Relaxed structures from a DFT study of CO adsorbed on bare α-Al2O3(0001)

They can include metastable forms and reference structures, such as a clean host or a free molecule. Learned potentials proposed many of the starting structures, and made any amorphous part.

A slab (Al56CO85), relaxed in r2SCAN+rVV10 with the first 35 atoms held:
142
Lattice="12.5758 0 0 -6.2879 10.891 0 0 0 24" pbc="T T F"
Al 0.001 0 5
Al 8.085 1.556 5
Al 3.594 3.112 5
Al -0.897 4.668 5
Al 7.187 6.224 5
Al 2.696 7.78 5
Al -1.796 9.335 5
O 11.002 0.59 5.137
O 1.299 1.069 5.137
O 3.871 1.453 5.137
O 6.511 2.146 5.137
O 9.383 2.625 5.137
O -0.621 3.009 5.137
O 2.019 3.702 5.137
O 4.892 4.181 5.137
O 7.464 4.565 5.137
O -2.472 5.258 5.137
O 0.401 5.737 5.137
O 2.972 6.121 5.137
O 5.612 6.814 5.137
O -4.091 7.293 5.137
O -1.519 7.677 5.137
O 1.121 8.369 5.137
O 3.994 8.848 5.137
O 6.565 9.233 5.137
O -3.37 9.925 5.137
O -0.498 10.404 5.137
O 2.074 10.789 5.137
Al 5.391 1.038 6.002
Al 0.899 2.594 6.002
Al 8.984 4.149 6.002
Al 4.492 5.705 6.002
Al 0.001 7.261 6.002
Al -4.49 8.817 6.002
Al 3.594 10.373 6.002
Al 2.695 0.52 6.284
Al 10.781 2.075 6.284
Al 6.289 3.631 6.284
Al 1.797 5.186 6.284
Al -2.694 6.742 6.284
Al 5.391 8.299 6.284
Al 0.899 9.854 6.283
O 4.277 0.061 7.282
O 6.792 0.561 7.282
O 9.593 0.934 7.282
O -0.216 1.618 7.279
O 2.301 2.116 7.279
O 5.102 2.491 7.282
O 7.869 3.174 7.283
O 10.381 3.674 7.278
O 0.612 4.047 7.279
O 3.382 4.733 7.278
O 5.895 5.229 7.282
O 8.695 5.602 7.282
O -1.113 6.285 7.282
O 1.403 6.785 7.282
O 4.205 7.158 7.283
O 6.972 7.84 7.282
O -3.088 8.339 7.283
O -0.287 8.713 7.282
O 2.48 9.397 7.282
O 4.997 9.896 7.282
O -4.777 10.265 7.278
Al 0.005 0.003 8.174
Al 8.085 1.557 8.177
Al 3.59 3.115 8.174
Al -0.898 4.663 8.174
Al 7.187 6.224 8.177
Al 2.696 7.78 8.177
Al -1.796 9.335 8.177
Al 5.388 1.039 8.58
Al 0.899 2.593 8.601
Al 8.983 4.15 8.581
Al 4.493 5.705 8.581
Al 0.001 7.258 8.58
Al -4.491 8.817 8.581
Al 3.596 10.374 8.58
O 8.376 0.104 9.48
O 11.174 0.477 9.478
O 1.114 0.962 9.463
O 3.883 1.659 9.478
O 6.682 2.031 9.48
O 9.199 2.535 9.482
O -0.621 3.223 9.463
O 2.204 3.595 9.463
O 4.709 4.092 9.482
O 7.476 4.771 9.48
O -2.303 5.143 9.482
O 0.216 5.644 9.479
O 2.986 6.326 9.482
O 5.785 6.7 9.48
O 8.301 7.201 9.48
O -1.505 7.883 9.48
O 1.293 8.254 9.48
O 3.809 8.757 9.48
O 6.58 9.436 9.481
O -3.2 9.811 9.482
O -0.683 10.314 9.48
Al 2.686 0.528 10.474
Al 10.793 2.079 10.474
Al 6.286 3.631 10.477
Al 1.794 5.174 10.475
Al -2.692 6.74 10.477
Al 5.392 8.301 10.477
Al 0.899 9.854 10.476
Al 0.006 0.012 10.753
Al 8.089 1.557 10.759
Al 3.581 3.111 10.754
Al -0.89 4.658 10.754
Al 7.187 6.224 10.759
Al 2.695 7.776 10.759
Al -1.798 9.338 10.759
O 6.967 0.448 11.622
O 9.611 1.143 11.623
O -0.386 1.536 11.609
O 2.458 2.009 11.61
O 5.106 2.698 11.621
O 7.684 3.08 11.623
O -2.012 3.558 11.632
O 0.626 4.236 11.61
O 3.19 4.632 11.632
O 6.068 5.115 11.623
O 8.707 5.809 11.623
O -1.295 6.185 11.621
O 1.575 6.665 11.623
O 4.216 7.365 11.623
O 6.787 7.748 11.623
O -2.915 8.226 11.623
O -0.277 8.921 11.622
O 2.296 9.302 11.622
O 5.174 9.789 11.621
O -4.769 10.481 11.632
O -2.2 10.863 11.623
Al 5.39 1.039 11.732
Al 8.985 4.149 11.733
Al 4.491 5.704 11.732
Al 0 7.26 11.732
Al -4.491 8.819 11.733
Al 3.595 10.372 11.733
Al 0.899 2.594 11.963
C 0.887 2.568 14.108
O 0.874 2.542 15.227

A slab (Al56CO85), relaxed in r2SCAN+rVV10 with the first 35 atoms held:
142
Lattice="12.5758 0 0 -6.2879 10.891 0 0 0 24" pbc="T T F"
Al 0.001 0 5
Al 8.085 1.556 5
Al 3.594 3.112 5
Al -0.897 4.668 5
Al 7.187 6.224 5
Al 2.696 7.78 5
Al -1.796 9.335 5
O 11.002 0.59 5.137
O 1.299 1.069 5.137
O 3.871 1.453 5.137
O 6.511 2.146 5.137
O 9.383 2.625 5.137
O -0.621 3.009 5.137
O 2.019 3.702 5.137
O 4.892 4.181 5.137
O 7.464 4.565 5.137
O -2.472 5.258 5.137
O 0.401 5.737 5.137
O 2.972 6.121 5.137
O 5.612 6.814 5.137
O -4.091 7.293 5.137
O -1.519 7.677 5.137
O 1.121 8.369 5.137
O 3.994 8.848 5.137
O 6.565 9.233 5.137
O -3.37 9.925 5.137
O -0.498 10.404 5.137
O 2.074 10.789 5.137
Al 5.391 1.038 6.002
Al 0.899 2.594 6.002
Al 8.984 4.149 6.002
Al 4.492 5.705 6.002
Al 0.001 7.261 6.002
Al -4.49 8.817 6.002
Al 3.594 10.373 6.002
Al 2.695 0.52 6.284
Al 10.781 2.075 6.284
Al 6.289 3.631 6.284
Al 1.797 5.186 6.284
Al -2.694 6.742 6.284
Al 5.391 8.299 6.284
Al 0.899 9.854 6.283
O 4.277 0.061 7.283
O 6.792 0.561 7.282
O 9.594 0.934 7.282
O -0.215 1.618 7.28
O 2.302 2.116 7.279
O 5.102 2.491 7.282
O 7.869 3.174 7.283
O 10.381 3.674 7.278
O 0.612 4.047 7.28
O 3.382 4.733 7.278
O 5.895 5.229 7.282
O 8.695 5.602 7.282
O -1.113 6.285 7.282
O 1.403 6.785 7.283
O 4.205 7.159 7.283
O 6.972 7.841 7.282
O -3.088 8.339 7.283
O -0.287 8.713 7.283
O 2.481 9.397 7.282
O 4.997 9.896 7.283
O -4.777 10.265 7.278
Al 0.006 0.003 8.175
Al 8.085 1.557 8.178
Al 3.59 3.115 8.174
Al -0.898 4.663 8.174
Al 7.187 6.224 8.178
Al 2.696 7.78 8.178
Al -1.795 9.335 8.178
Al 5.389 1.039 8.58
Al 0.899 2.594 8.601
Al 8.984 4.15 8.581
Al 4.493 5.706 8.581
Al 0.001 7.259 8.581
Al -4.491 8.817 8.581
Al 3.597 10.374 8.581
O 8.377 0.104 9.48
O 11.175 0.477 9.479
O 1.114 0.963 9.463
O 3.883 1.659 9.478
O 6.682 2.031 9.481
O 9.199 2.535 9.482
O -0.621 3.223 9.463
O 2.205 3.596 9.463
O 4.709 4.093 9.482
O 7.476 4.771 9.48
O -2.303 5.144 9.482
O 0.217 5.645 9.479
O 2.987 6.326 9.483
O 5.785 6.7 9.481
O 8.301 7.201 9.48
O -1.505 7.883 9.48
O 1.293 8.254 9.481
O 3.809 8.758 9.481
O 6.581 9.436 9.483
O -3.2 9.811 9.482
O -0.683 10.314 9.481
Al 2.687 0.528 10.473
Al 10.793 2.079 10.476
Al 6.286 3.631 10.477
Al 1.794 5.174 10.475
Al -2.692 6.74 10.477
Al 5.392 8.302 10.478
Al 0.9 9.854 10.477
Al 0.006 0.013 10.755
Al 8.09 1.558 10.759
Al 3.582 3.111 10.752
Al -0.89 4.658 10.754
Al 7.187 6.224 10.76
Al 2.695 7.776 10.76
Al -1.798 9.338 10.76
O 6.968 0.448 11.622
O 9.611 1.143 11.624
O -0.386 1.537 11.612
O 2.457 2.009 11.607
O 5.106 2.698 11.622
O 7.684 3.08 11.623
O -2.012 3.559 11.631
O 0.626 4.236 11.611
O 3.19 4.631 11.633
O 6.068 5.115 11.624
O 8.707 5.809 11.624
O -1.295 6.185 11.621
O 1.576 6.666 11.624
O 4.216 7.366 11.624
O 6.787 7.748 11.624
O -2.914 8.226 11.623
O -0.277 8.921 11.622
O 2.296 9.302 11.622
O 5.175 9.789 11.622
O -4.768 10.482 11.633
O -2.2 10.863 11.623
Al 5.391 1.039 11.729
Al 8.985 4.149 11.735
Al 4.491 5.704 11.732
Al 0 7.26 11.734
Al -4.491 8.819 11.732
Al 3.596 10.373 11.735
Al 0.898 2.594 11.964
C 1.049 2.57 14.104
O 1.2 2.543 15.212

A slab (Al56CO85), relaxed in r2SCAN+rVV10 with the first 35 atoms held:
142
Lattice="12.5758 0 0 -6.2879 10.891 0 0 0 24" pbc="T T F"
Al 0.001 0 5
Al 8.085 1.556 5
Al 3.594 3.112 5
Al -0.897 4.668 5
Al 7.187 6.224 5
Al 2.696 7.78 5
Al -1.796 9.335 5
O 11.002 0.59 5.137
O 1.299 1.069 5.137
O 3.871 1.453 5.137
O 6.511 2.146 5.137
O 9.383 2.625 5.137
O -0.621 3.009 5.137
O 2.019 3.702 5.137
O 4.892 4.181 5.137
O 7.464 4.565 5.137
O -2.472 5.258 5.137
O 0.401 5.737 5.137
O 2.972 6.121 5.137
O 5.612 6.814 5.137
O -4.091 7.293 5.137
O -1.519 7.677 5.137
O 1.121 8.369 5.137
O 3.994 8.848 5.137
O 6.565 9.233 5.137
O -3.37 9.925 5.137
O -0.498 10.404 5.137
O 2.074 10.789 5.137
Al 5.391 1.038 6.002
Al 0.899 2.594 6.002
Al 8.984 4.149 6.002
Al 4.492 5.705 6.002
Al 0.001 7.261 6.002
Al -4.49 8.817 6.002
Al 3.594 10.373 6.002
Al 2.696 0.519 6.284
Al 10.78 2.075 6.284
Al 6.289 3.631 6.284
Al 1.797 5.188 6.284
Al -2.693 6.742 6.284
Al 5.39 8.299 6.284
Al 0.898 9.853 6.284
O 4.277 0.062 7.282
O 6.793 0.562 7.282
O 9.594 0.935 7.283
O -0.214 1.617 7.282
O 2.302 2.116 7.283
O 5.103 2.49 7.282
O 7.87 3.174 7.283
O 10.386 3.673 7.282
O 0.612 4.042 7.278
O 3.379 4.729 7.282
O 5.894 5.229 7.282
O 8.695 5.602 7.282
O -1.114 6.286 7.28
O 1.403 6.783 7.28
O 4.204 7.158 7.282
O 6.971 7.841 7.283
O -3.093 8.341 7.278
O -0.286 8.714 7.28
O 2.483 9.4 7.278
O 4.997 9.897 7.282
O -4.779 10.27 7.282
Al 0.001 0.001 8.178
Al 8.086 1.557 8.178
Al 3.594 3.112 8.178
Al -0.893 4.67 8.174
Al 7.187 6.224 8.178
Al 2.692 7.783 8.174
Al -1.796 9.331 8.174
Al 5.39 1.035 8.58
Al 0.899 2.593 8.581
Al 8.986 4.151 8.581
Al 4.49 5.707 8.581
Al 0.001 7.261 8.601
Al -4.491 8.817 8.581
Al 3.595 10.373 8.581
O 8.376 0.103 9.483
O 11.174 0.476 9.48
O 1.114 0.977 9.48
O 3.885 1.659 9.481
O 6.682 2.03 9.481
O 9.199 2.534 9.481
O -0.606 3.213 9.482
O 2.19 3.587 9.482
O 4.706 4.09 9.481
O 7.478 4.772 9.481
O -2.3 5.144 9.479
O 0.216 5.63 9.464
O 2.984 6.327 9.479
O 5.784 6.699 9.481
O 8.301 7.203 9.483
O -1.519 7.891 9.463
O 1.306 8.263 9.463
O 3.81 8.76 9.482
O 6.578 9.439 9.48
O -3.202 9.811 9.482
O -0.682 10.312 9.479
Al 2.698 0.516 10.477
Al 10.782 2.078 10.477
Al 6.289 3.631 10.477
Al 1.788 5.196 10.475
Al -2.681 6.746 10.475
Al 5.387 8.298 10.477
Al 0.896 9.842 10.474
Al 0.001 0.001 10.76
Al 8.085 1.553 10.76
Al 3.591 3.115 10.759
Al -0.892 4.68 10.754
Al 7.191 6.225 10.76
Al 2.683 7.778 10.754
Al -1.788 9.325 10.754
O 6.965 0.442 11.624
O 9.606 1.142 11.623
O -0.4 1.524 11.624
O 2.475 2.003 11.623
O 5.113 2.698 11.622
O 7.685 3.079 11.622
O -2.012 3.565 11.622
O 0.621 4.258 11.632
O 3.189 4.64 11.624
O 6.069 5.116 11.622
O 8.712 5.811 11.624
O -1.285 6.204 11.611
O 1.559 6.676 11.611
O 4.208 7.366 11.622
O 6.786 7.748 11.624
O -2.909 8.226 11.633
O -0.272 8.903 11.609
O 2.292 9.3 11.633
O 5.17 9.783 11.624
O -4.767 10.477 11.624
O -2.193 10.852 11.622
Al 5.39 1.037 11.731
Al 0.899 2.595 11.734
Al 8.985 4.149 11.733
Al 4.492 5.707 11.733
Al -4.489 8.817 11.733
Al 3.593 10.372 11.732
Al 0.001 7.261 11.964
C -0.007 7.323 14.109
O -0.014 7.384 15.226

A slab (Al56CO85), relaxed in r2SCAN+rVV10 with the first 35 atoms held:
142
Lattice="12.5758 0 0 -6.2879 10.891 0 0 0 24" pbc="T T F"
Al 0.001 0 5
Al 8.085 1.556 5
Al 3.594 3.112 5
Al -0.897 4.668 5
Al 7.187 6.224 5
Al 2.696 7.78 5
Al -1.796 9.335 5
O 11.002 0.59 5.137
O 1.299 1.069 5.137
O 3.871 1.453 5.137
O 6.511 2.146 5.137
O 9.383 2.625 5.137
O -0.621 3.009 5.137
O 2.019 3.702 5.137
O 4.892 4.181 5.137
O 7.464 4.565 5.137
O -2.472 5.258 5.137
O 0.401 5.737 5.137
O 2.972 6.121 5.137
O 5.612 6.814 5.137
O -4.091 7.293 5.137
O -1.519 7.677 5.137
O 1.121 8.369 5.137
O 3.994 8.848 5.137
O 6.565 9.233 5.137
O -3.37 9.925 5.137
O -0.498 10.404 5.137
O 2.074 10.789 5.137
Al 5.391 1.038 6.002
Al 0.899 2.594 6.002
Al 8.984 4.149 6.002
Al 4.492 5.705 6.002
Al 0.001 7.261 6.002
Al -4.49 8.817 6.002
Al 3.594 10.373 6.002
Al 2.696 0.519 6.284
Al 10.78 2.075 6.284
Al 6.288 3.632 6.284
Al 1.799 5.187 6.284
Al -2.694 6.743 6.284
Al 5.39 8.297 6.284
Al 0.899 9.854 6.283
O 4.277 0.061 7.282
O 6.793 0.56 7.283
O 9.594 0.934 7.282
O -0.214 1.618 7.282
O 2.302 2.117 7.282
O 5.104 2.486 7.278
O 7.87 3.173 7.282
O 10.385 3.673 7.282
O 0.61 4.046 7.282
O 3.377 4.73 7.28
O 5.895 5.228 7.28
O 8.695 5.602 7.282
O -1.114 6.285 7.283
O 1.399 6.785 7.279
O 4.205 7.158 7.28
O 6.975 7.845 7.278
O -3.088 8.341 7.282
O -0.288 8.714 7.282
O 2.48 9.397 7.282
O 4.996 9.897 7.282
O -4.778 10.27 7.283
Al 0.002 0.001 8.178
Al 8.085 1.556 8.178
Al 3.599 3.114 8.174
Al -0.898 4.668 8.178
Al 7.183 6.227 8.174
Al 2.695 7.775 8.174
Al -1.795 9.336 8.178
Al 5.391 1.037 8.581
Al 0.902 2.595 8.581
Al 8.982 4.151 8.581
Al 4.492 5.705 8.601
Al 0.001 7.261 8.581
Al -4.49 8.817 8.581
Al 3.594 10.37 8.581
O 8.376 0.103 9.481
O 11.174 0.475 9.481
O 1.114 0.979 9.481
O 3.886 1.657 9.482
O 6.681 2.031 9.483
O 9.198 2.534 9.481
O -0.606 3.216 9.481
O 2.192 3.589 9.479
O 4.707 4.074 9.463
O 7.476 4.771 9.479
O -2.301 5.143 9.481
O 0.216 5.647 9.483
O 2.972 6.335 9.463
O 5.798 6.707 9.463
O 8.302 7.204 9.482
O -1.506 7.883 9.48
O 1.29 8.255 9.482
O 3.81 8.756 9.479
O 6.58 9.438 9.483
O -3.198 9.811 9.48
O -0.682 10.312 9.48
Al 2.697 0.522 10.477
Al 10.78 2.075 10.477
Al 6.279 3.64 10.475
Al 1.811 5.19 10.475
Al -2.697 6.742 10.477
Al 5.387 8.286 10.475
Al 0.901 9.851 10.477
Al 8.083 1.559 10.76
Al 3.599 3.124 10.754
Al -0.893 4.669 10.76
Al 7.174 6.222 10.754
Al 2.703 7.769 10.754
Al -1.795 9.336 10.76
Al 6.288 10.888 10.76
O 6.967 0.447 11.623
O 9.604 1.142 11.622
O -0.399 1.523 11.622
O 2.479 2.01 11.622
O 5.112 2.702 11.633
O 7.681 3.084 11.624
O -2.015 3.56 11.622
O 0.628 4.255 11.624
O 3.207 4.648 11.61
O 6.051 5.12 11.611
O 8.7 5.81 11.622
O -1.299 6.192 11.623
O 1.582 6.67 11.633
O 4.22 7.347 11.61
O 6.784 7.744 11.633
O -2.915 8.227 11.624
O -0.276 8.921 11.624
O 2.298 9.296 11.622
O 5.169 9.777 11.624
O -4.767 10.477 11.623
O -2.196 10.859 11.624
Al 5.39 1.04 11.733
Al 0.901 2.593 11.733
Al 8.983 4.151 11.733
Al 0.003 7.261 11.733
Al -4.492 8.816 11.733
Al 3.593 10.372 11.733
Al 4.493 5.705 11.964
C 4.485 5.715 14.109
O 4.476 5.726 15.228

A slab (Al56CO85), relaxed in r2SCAN+rVV10 with the first 35 atoms held:
142
Lattice="12.5758 0 0 -6.2879 10.891 0 0 0 24" pbc="T T F"
Al 0.001 0 5
Al 8.085 1.556 5
Al 3.594 3.112 5
Al -0.897 4.668 5
Al 7.187 6.224 5
Al 2.696 7.78 5
Al -1.796 9.335 5
O 11.002 0.59 5.137
O 1.299 1.069 5.137
O 3.871 1.453 5.137
O 6.511 2.146 5.137
O 9.383 2.625 5.137
O -0.621 3.009 5.137
O 2.019 3.702 5.137
O 4.892 4.181 5.137
O 7.464 4.565 5.137
O -2.472 5.258 5.137
O 0.401 5.737 5.137
O 2.972 6.121 5.137
O 5.612 6.814 5.137
O -4.091 7.293 5.137
O -1.519 7.677 5.137
O 1.121 8.369 5.137
O 3.994 8.848 5.137
O 6.565 9.233 5.137
O -3.37 9.925 5.137
O -0.498 10.404 5.137
O 2.074 10.789 5.137
Al 5.391 1.038 6.002
Al 0.899 2.594 6.002
Al 8.984 4.149 6.002
Al 4.492 5.705 6.002
Al 0.001 7.261 6.002
Al -4.49 8.817 6.002
Al 3.594 10.373 6.002
Al 2.695 0.52 6.284
Al 10.781 2.075 6.284
Al 6.289 3.631 6.284
Al 1.797 5.186 6.284
Al -2.694 6.742 6.284
Al 5.391 8.299 6.284
Al 0.899 9.854 6.284
O 4.277 0.062 7.282
O 6.792 0.561 7.282
O 9.593 0.934 7.282
O -0.215 1.618 7.28
O 2.301 2.116 7.28
O 5.102 2.49 7.282
O 7.869 3.174 7.283
O 10.382 3.674 7.279
O 0.612 4.047 7.28
O 3.381 4.732 7.279
O 5.895 5.229 7.282
O 8.695 5.602 7.282
O -1.113 6.285 7.282
O 1.403 6.785 7.282
O 4.205 7.158 7.283
O 6.972 7.841 7.282
O -3.088 8.339 7.283
O -0.287 8.713 7.282
O 2.48 9.397 7.282
O 4.996 9.896 7.282
O -4.777 10.266 7.279
Al 0.005 0.002 8.175
Al 8.085 1.556 8.177
Al 3.591 3.115 8.175
Al -0.898 4.664 8.175
Al 7.187 6.224 8.177
Al 2.696 7.78 8.177
Al -1.796 9.335 8.177
Al 5.389 1.039 8.581
Al 0.899 2.594 8.597
Al 8.984 4.15 8.581
Al 4.492 5.705 8.581
Al 0.001 7.259 8.581
Al -4.49 8.817 8.581
Al 3.596 10.374 8.581
O 8.376 0.104 9.48
O 11.175 0.477 9.479
O 1.114 0.965 9.466
O 3.882 1.66 9.479
O 6.682 2.031 9.48
O 9.199 2.534 9.482
O -0.619 3.222 9.466
O 2.202 3.594 9.466
O 4.708 4.091 9.481
O 7.476 4.771 9.48
O -2.303 5.144 9.481
O 0.216 5.644 9.479
O 2.986 6.326 9.482
O 5.785 6.7 9.48
O 8.301 7.201 9.48
O -1.505 7.883 9.48
O 1.293 8.254 9.48
O 3.809 8.757 9.48
O 6.58 9.437 9.481
O -3.199 9.811 9.482
O -0.683 10.313 9.48
Al 2.688 0.527 10.475
Al 10.791 2.078 10.475
Al 6.286 3.631 10.477
Al 1.794 5.175 10.476
Al -2.692 6.74 10.477
Al 5.392 8.301 10.477
Al 0.899 9.854 10.477
Al 0.005 0.011 10.755
Al 8.089 1.557 10.759
Al 3.583 3.11 10.755
Al -0.89 4.659 10.755
Al 7.187 6.224 10.759
Al 2.695 7.776 10.759
Al -1.798 9.338 10.759
O 6.967 0.448 11.622
O 9.61 1.143 11.624
O -0.389 1.534 11.614
O 2.461 2.008 11.615
O 5.108 2.698 11.622
O 7.684 3.08 11.623
O -2.012 3.559 11.63
O 0.626 4.238 11.615
O 3.191 4.633 11.63
O 6.068 5.115 11.624
O 8.707 5.809 11.624
O -1.295 6.186 11.622
O 1.575 6.666 11.624
O 4.216 7.365 11.623
O 6.787 7.748 11.624
O -2.915 8.226 11.623
O -0.277 8.921 11.622
O 2.295 9.302 11.622
O 5.173 9.788 11.622
O -4.769 10.48 11.63
O -2.2 10.863 11.624
Al 5.391 1.039 11.737
Al 8.985 4.149 11.737
Al 4.491 5.704 11.737
Al 0 7.26 11.737
Al -4.491 8.819 11.737
Al 3.595 10.372 11.737
Al 0.899 2.593 11.921
O 0.89 2.583 14.028
C 0.87 2.563 15.159
